Relaxed crystal structures

Ni3Bi2S2 (C2/m), relaxed in r2SCAN:
{"group": "C2/m", "cell": {"a": 11.117, "b": 8.07, "c": 8.048, "beta": 134.47}, "sites": [["Ni", "4e", 0.25, 0.25, 0], ["Ni", "4g", 0, 0.2692, 0], ["Ni", "4i", 0.271, 0, 0.2883], ["Bi", "4i", -0.008, 0, 0.2181], ["Bi", "4i", 0.4964, 0, 0.2438], ["S", "8j", 0.2722, 0.2691, 0.2893]]}

Ni3As2S2 (P-3m1), relaxed in r2SCAN:
{"group": "P-3m1", "cell": {"a": 3.526, "c": 9.87}, "sites": [["Ni", "1a", 0, 0, 0], ["Ni", "2c", 0, 0, 0.2591], ["As", "2d", "1/3", "2/3", 0.1319], ["S", "2d", "1/3", "2/3", 0.6378]]}

Ni3As2Se2 (P-3m1), relaxed in r2SCAN:
{"group": "P-3m1", "cell": {"a": 3.596, "c": 10.227}, "sites": [["Ni", "1a", 0, 0, 0], ["Ni", "2c", 0, 0, 0.2453], ["As", "2d", "1/3", "2/3", 0.1251], ["Se", "2d", "1/3", "2/3", 0.6415]]}

NiS2 (P-3m1), relaxed in r2SCAN:
{"group": "P-3m1", "cell": {"a": 3.318, "c": 5.705}, "sites": [["Ni", "1a", 0, 0, 0], ["S", "2d", "1/3", "2/3", 0.2066]]}

Ni3Sb2Se2 (P-3m1), relaxed in r2SCAN:
{"group": "P-3m1", "cell": {"a": 3.8, "c": 10.228}, "sites": [["Ni", "1a", 0, 0, 0], ["Ni", "2c", 0, 0, 0.258], ["Sb", "2d", "1/3", "2/3", 0.1328], ["Se", "2d", "1/3", "2/3", 0.6372]]}

Pd3Sb2Se2 (P-3m1), relaxed in r2SCAN:
{"group": "P-3m1", "cell": {"a": 4.005, "c": 10.423}, "sites": [["Pd", "1a", 0, 0, 0], ["Pd", "2c", 0, 0, 0.2737], ["Sb", "2d", "1/3", "2/3", 0.1459], ["Se", "2d", "1/3", "2/3", 0.6136]]}

Ni3Sb2Se2 (P-3m1), relaxed in r2SCAN:
{"group": "P-3m1", "cell": {"a": 3.795, "c": 20.191}, "sites": [["Ni", "1a", 0, 0, 0], ["Ni", "1b", 0, 0, 0.5], ["Ni", "2c", 0, 0, 0.1306], ["Ni", "2c", 0, 0, 0.2617], ["Sb", "2d", "1/3", "2/3", 0.0652], ["Sb", "2d", "1/3", "2/3", 0.8019], ["Se", "2d", "1/3", "2/3", 0.3152], ["Se", "2d", "1/3", "2/3", 0.5559]]}

Pd3Bi2Se2 (C2/m), relaxed in r2SCAN:
{"group": "C2/m", "cell": {"a": 11.884, "b": 8.526, "c": 8.646, "beta": 134.53}, "sites": [["Pd", "4e", 0.25, 0.25, 0], ["Pd", "4g", 0, 0.2856, 0], ["Pd", "4i", 0.2816, 0, 0.3114], ["Bi", "4i", -0.0174, 0, 0.1849], ["Bi", "4i", 0.4861, 0, 0.2363], ["Se", "8j", 0.288, 0.2889, 0.3175]]}

Pd3As2Se2 (P-3m1), relaxed in r2SCAN:
{"group": "P-3m1", "cell": {"a": 3.789, "c": 10.514}, "sites": [["Pd", "1a", 0, 0, 0], ["Pd", "2c", 0, 0, 0.2653], ["As", "2d", "1/3", "2/3", 0.1386], ["Se", "2d", "1/3", "2/3", 0.6133]]}

Ni3Sb2Se2 (C2/m), relaxed in r2SCAN:
{"group": "I2/m", "cell": {"a": 6.366, "b": 3.85, "c": 10.219, "beta": 88.66}, "sites": [["Ni", "2a", 0, 0, 0], ["Ni", "4i", -0.0322, 0, 0.2613], ["Sb", "4i", 0.3335, 0, 0.3647], ["Se", "4i", 0.3323, 0, 0.8782]]}

Ni3Sb2Se2 (R-3m), relaxed in r2SCAN:
{"group": "R-3m", "cell": {"a": 3.795, "c": 31.792}, "sites": [["Ni", "3a", 0, 0, 0], ["Ni", "6c", 0, 0, 0.083], ["Sb", "6c", 0, 0, 0.3762], ["Se", "6c", 0, 0, 0.2165]]}
